Relaxed structures: amorphous Sc1O0.91N0.39 on 4H-SiC

The learned potential PET-MAD made the insulator by melting and quenching. DFT then relaxed each cell, the stacks only partly.

A periodic stack with two interfaces, and hydrogen caps where the channel is cut (C120H24N21O48Sc45Si120), relaxed in r2SCAN:
378
Lattice="9.2284 5.328 0 -9.2284 5.328 0 0 0 43.8703" pbc="T T T"
Si 4.612 2.67 0.032
Si -3.09 5.3 0
Si -0.035 5.288 0.003
Si 3.069 5.343 0.074
Si 6.142 5.297 0.055
C 0.001 1.751 0.581
C 3.07 1.777 0.596
C -4.632 4.415 0.611
C -1.552 4.41 0.649
C 1.527 4.427 0.605
C -3.095 7.093 0.623
C -0.027 7.074 0.599
C 3.064 7.107 0.634
C 6.119 7.085 0.592
C -1.541 9.732 0.589
C 1.537 9.759 0.607
C 4.604 4.438 0.664
Si 0.005 1.771 2.492
Si 3.074 1.774 2.498
Si -7.687 4.439 2.495
Si -4.62 4.431 2.497
Si -1.541 4.433 2.514
Si 1.533 4.434 2.509
Si 4.614 4.441 2.537
Si -3.077 7.101 2.509
Si -0.009 7.098 2.497
Si 3.077 7.111 2.513
Si 6.142 7.105 2.499
Si -1.534 9.757 2.504
C -1.538 0.888 3.142
C 1.538 0.888 3.142
C -6.152 3.552 3.142
C -3.076 3.552 3.142
C 0 3.552 3.142
C 3.076 3.552 3.142
C 6.152 3.552 3.142
C -4.614 6.216 3.142
C -1.538 6.216 3.142
C 1.538 6.216 3.142
C 4.614 6.216 3.142
C 0 8.88 3.142
Si -1.538 0.888 5.036
Si 1.538 0.888 5.036
Si -6.152 3.552 5.036
Si -3.076 3.552 5.036
Si 0 3.552 5.036
Si 3.076 3.552 5.036
Si 6.152 3.552 5.036
Si -4.614 6.216 5.036
Si -1.538 6.216 5.036
Si 1.538 6.216 5.036
Si 4.614 6.216 5.036
Si 0 8.88 5.036
C -3.076 1.776 5.666
C 0 1.776 5.666
C 3.076 1.776 5.666
C -7.69 4.44 5.666
C -4.614 4.44 5.666
C -1.538 4.44 5.666
C 1.538 4.44 5.666
C 4.614 4.44 5.666
C 7.69 4.44 5.666
C -3.076 7.104 5.666
C 0 7.104 5.666
C 3.076 7.104 5.666
Si -3.076 1.776 7.554
Si 0 1.776 7.554
Si 3.076 1.776 7.554
Si -7.69 4.44 7.554
Si -4.614 4.44 7.554
Si -1.538 4.44 7.554
Si 1.538 4.44 7.554
Si 4.614 4.44 7.554
Si 7.69 4.44 7.554
Si -3.076 7.104 7.554
Si 0 7.104 7.554
Si 3.076 7.104 7.554
C 0 0 8.178
C -4.614 2.664 8.178
C -1.538 2.664 8.178
C 1.538 2.664 8.178
C 4.614 2.664 8.178
C -6.152 5.328 8.178
C -3.076 5.328 8.178
C 0 5.328 8.178
C 3.076 5.328 8.178
C 6.152 5.328 8.178
C -1.538 7.992 8.178
C 1.538 7.992 8.178
Si 0 0 10.071
Si -4.614 2.664 10.071
Si -1.538 2.664 10.071
Si 1.538 2.664 10.071
Si 4.614 2.664 10.071
Si -6.152 5.328 10.071
Si -3.076 5.328 10.071
Si 0 5.328 10.071
Si 3.076 5.328 10.071
Si 6.152 5.328 10.071
Si -1.538 7.992 10.071
Si 1.538 7.992 10.071
C -3.076 1.776 10.702
C 0 1.776 10.702
C 3.076 1.776 10.702
C -7.69 4.44 10.702
C -4.614 4.44 10.702
C -1.538 4.44 10.702
C 1.538 4.44 10.702
C 4.614 4.44 10.702
C 7.69 4.44 10.702
C -3.076 7.104 10.702
C 0 7.104 10.702
C 3.076 7.104 10.702
H -3.076 1.776 11.772
H 0 1.776 11.772
H 3.076 1.776 11.772
H -7.69 4.44 11.772
H -4.614 4.44 11.772
H -1.538 4.44 11.772
H 1.538 4.44 11.772
H 4.614 4.44 11.772
H 7.69 4.44 11.772
H -3.076 7.104 11.772
H 0 7.104 11.772
H 3.076 7.104 11.772
H -3.076 1.776 15.632
H 0 1.776 15.632
H 3.076 1.776 15.632
H -7.69 4.44 15.632
H -4.614 4.44 15.632
H -1.538 4.44 15.632
H 1.538 4.44 15.632
H 4.614 4.44 15.632
H 7.69 4.44 15.632
H -3.076 7.104 15.632
H 0 7.104 15.632
H 3.076 7.104 15.632
C -3.076 1.776 16.702
C 0 1.776 16.702
C 3.076 1.776 16.702
C -7.69 4.44 16.702
C -4.614 4.44 16.702
C -1.538 4.44 16.702
C 1.538 4.44 16.702
C 4.614 4.44 16.702
C 7.69 4.44 16.702
C -3.076 7.104 16.702
C 0 7.104 16.702
C 3.076 7.104 16.702
Si 0 0 17.333
Si -4.614 2.664 17.333
Si -1.538 2.664 17.333
Si 1.538 2.664 17.333
Si 4.614 2.664 17.333
Si -6.152 5.328 17.333
Si -3.076 5.328 17.333
Si 0 5.328 17.333
Si 3.076 5.328 17.333
Si 6.152 5.328 17.333
Si -1.538 7.992 17.333
Si 1.538 7.992 17.333
C 0 0 19.227
C -4.614 2.664 19.227
C -1.538 2.664 19.227
C 1.538 2.664 19.227
C 4.614 2.664 19.227
C -6.152 5.328 19.227
C -3.076 5.328 19.227
C 0 5.328 19.227
C 3.076 5.328 19.227
C 6.152 5.328 19.227
C -1.538 7.992 19.227
C 1.538 7.992 19.227
Si -3.076 1.776 19.85
Si 0 1.776 19.85
Si 3.076 1.776 19.85
Si -7.69 4.44 19.85
Si -4.614 4.44 19.85
Si -1.538 4.44 19.85
Si 1.538 4.44 19.85
Si 4.614 4.44 19.85
Si 7.69 4.44 19.85
Si -3.076 7.104 19.85
Si 0 7.104 19.85
Si 3.076 7.104 19.85
C -3.076 1.776 21.738
C 0 1.776 21.738
C 3.076 1.776 21.738
C -7.69 4.44 21.738
C -4.614 4.44 21.738
C -1.538 4.44 21.738
C 1.538 4.44 21.738
C 4.614 4.44 21.738
C 7.69 4.44 21.738
C -3.076 7.104 21.738
C 0 7.104 21.738
C 3.076 7.104 21.738
Si -1.538 0.888 22.369
Si 1.538 0.888 22.369
Si -6.152 3.552 22.369
Si -3.076 3.552 22.369
Si 0 3.552 22.369
Si 3.076 3.552 22.369
Si 6.152 3.552 22.369
Si -4.614 6.216 22.369
Si -1.538 6.216 22.369
Si 1.538 6.216 22.369
Si 4.614 6.216 22.369
Si 0 8.88 22.369
C -1.538 0.888 24.262
C 1.538 0.888 24.262
C -6.152 3.552 24.262
C -3.076 3.552 24.262
C 0 3.552 24.262
C 3.076 3.552 24.262
C 6.152 3.552 24.262
C -4.614 6.216 24.262
C -1.538 6.216 24.262
C 1.538 6.216 24.262
C 4.614 6.216 24.262
C 0 8.88 24.262
Si 0.007 1.776 24.884
Si -7.686 4.442 24.896
Si -4.61 4.446 24.902
Si -1.541 4.444 24.892
Si 1.543 4.444 24.898
Si 4.616 4.438 24.887
Si -6.15 7.103 24.902
Si -3.075 7.105 24.903
Si 0.001 7.104 24.909
Si 3.073 7.107 24.888
Si 6.147 7.101 24.879
Si -1.534 9.768 24.893
C 0.018 1.79 26.772
C 3.086 1.79 26.805
C -1.535 4.448 26.782
C 4.628 4.447 26.778
C -7.675 4.453 26.78
C -4.594 4.465 26.809
C 1.564 4.462 26.811
C 7.711 4.456 26.791
C -3.071 7.119 26.807
C 0.01 7.105 26.821
C 3.077 7.128 26.783
C 6.139 7.101 26.765
Si 0.025 0.02 27.393
Si -4.611 2.69 27.37
Si -1.543 2.657 27.352
Si 1.546 2.684 27.396
Si 4.62 2.681 27.419
Si -3.053 5.345 27.443
Si 0.009 5.311 27.428
Si 6.171 5.328 27.381
Si 3.114 5.367 27.407
Si -1.529 8.011 27.447
Si 1.546 8.016 27.425
Si -6.143 5.34 27.471
O -1.603 2.557 28.947
O 4.536 8.007 29.034
O 1.574 2.712 29.064
O 4.622 2.729 29.11
O -0.056 5.226 29.073
O -9.123 5.343 29.051
O 6.127 5.269 29.05
O 3.264 5.415 29.061
O -3.004 5.459 29.124
O 1.566 8.12 29.09
N -6.12 5.347 29.19
N -1.532 8.055 29.178
Sc -1.302 6.227 30.151
Sc 4.931 6.444 30.189
Sc 0.041 8.961 30.229
Sc 1.396 1.04 30.303
Sc -6.125 3.566 30.322
Sc 6.176 3.611 30.314
Sc 2.823 3.852 30.268
Sc -4.627 6.154 30.303
Sc -1.294 3.105 30.718
O 3.081 2.012 31.291
O -7.658 4.52 31.379
O 4.588 4.541 31.387
O -2.883 2.083 31.517
O -0.076 7.318 31.559
O 3.663 7.256 31.637
O -1.558 9.71 31.607
N -0.068 1.836 31.717
O -3.281 7.258 31.699
O -1.325 4.877 31.77
O 1.914 4.574 31.928
N -4.799 4.735 31.969
Sc 7.431 6.138 32.625
Sc 3.528 5.585 32.843
Sc 0.415 5.69 32.809
Sc 4.162 2.467 32.927
Sc -4.331 2.939 33.024
Sc -2.825 5.6 33.009
Sc -0.929 8.417 33.116
Sc -6.671 4.935 33.158
Sc 0.755 2.521 33.439
O 2.491 1.55 33.904
O 5.452 6.367 33.864
O 2.044 6.457 33.969
O 0.661 9.363 34.047
N -1.227 6.605 34.094
O -0.786 1.468 34.308
O -2.894 3.944 34.308
O 3.787 4.046 34.281
O 0.57 4.3 34.374
O -4.145 6.573 34.433
N -5.818 3.672 34.608
O -2.104 9.35 34.552
Sc 1.689 8.024 35.215
Sc 5.46 4.985 35.496
Sc -2.688 7.56 35.505
Sc -2.103 2.494 35.638
Sc 2.263 4.972 35.63
Sc 8.954 5.196 35.564
Sc -4.403 4.647 35.703
Sc -0.691 5.366 35.773
Sc 3.29 2.104 35.957
O 1.153 1.005 36.43
O 0.987 6.302 36.536
O 3.926 5.91 36.613
O 7.188 5.886 36.556
N 5.159 3.221 36.693
N -0.835 3.543 36.745
O 0.64 9.094 36.806
O -3.573 3.219 36.991
N 2.266 3.561 37.115
N -5.322 5.845 37.111
N -1.988 6.424 37.126
Sc 0.667 2.394 37.755
Sc -7.006 4.9 37.917
Sc 4.348 7.392 38.036
Sc -0.64 8.027 38.051
Sc 3.988 4.359 38.237
Sc -3.872 6.838 38.234
Sc -2.028 4.084 38.366
Sc 1.015 5.605 38.633
Sc 7.269 5.841 38.61
O 3.249 8.742 38.979
O 1.445 0.866 39.175
O -1.095 2.231 39.212
N 5.446 6.216 39.273
O -1.572 9.32 39.396
O -3.277 5.334 39.499
N 0.507 7.382 39.456
O 4.687 2.99 39.602
O -0.55 4.74 39.565
N 2.66 5.159 39.636
Sc 6.138 3.605 41.046
Sc 2.754 6.985 40.993
Sc -0.198 3.377 41.094
Sc 3.127 3.751 41.144
Sc -4.571 4.588 41.109
Sc -1.634 5.968 41.062
Sc 0.028 8.671 41.067
Sc -7.669 6.121 41.214
Sc 6.104 6.971 41.252
N 1.551 2.697 42.017
N -1.623 7.894 42.025
N 4.507 7.948 41.998
N -1.586 2.554 42.139
N -6.11 5.395 42.089
O -0.139 5.149 42.211
O 6.141 5.223 42.234
N -3.067 5.299 42.182
N 1.478 7.909 42.151
O 0.048 10.515 42.159
O 4.645 2.9 42.252
O 3.11 5.369 42.289
Si -1.561 2.64 43.843
Si 1.538 2.658 43.808
Si -6.142 5.322 43.808
Si -1.567 7.937 43.804
Si 1.521 7.971 43.842
Si 4.569 7.987 43.772
Si -0.001 10.616 43.849
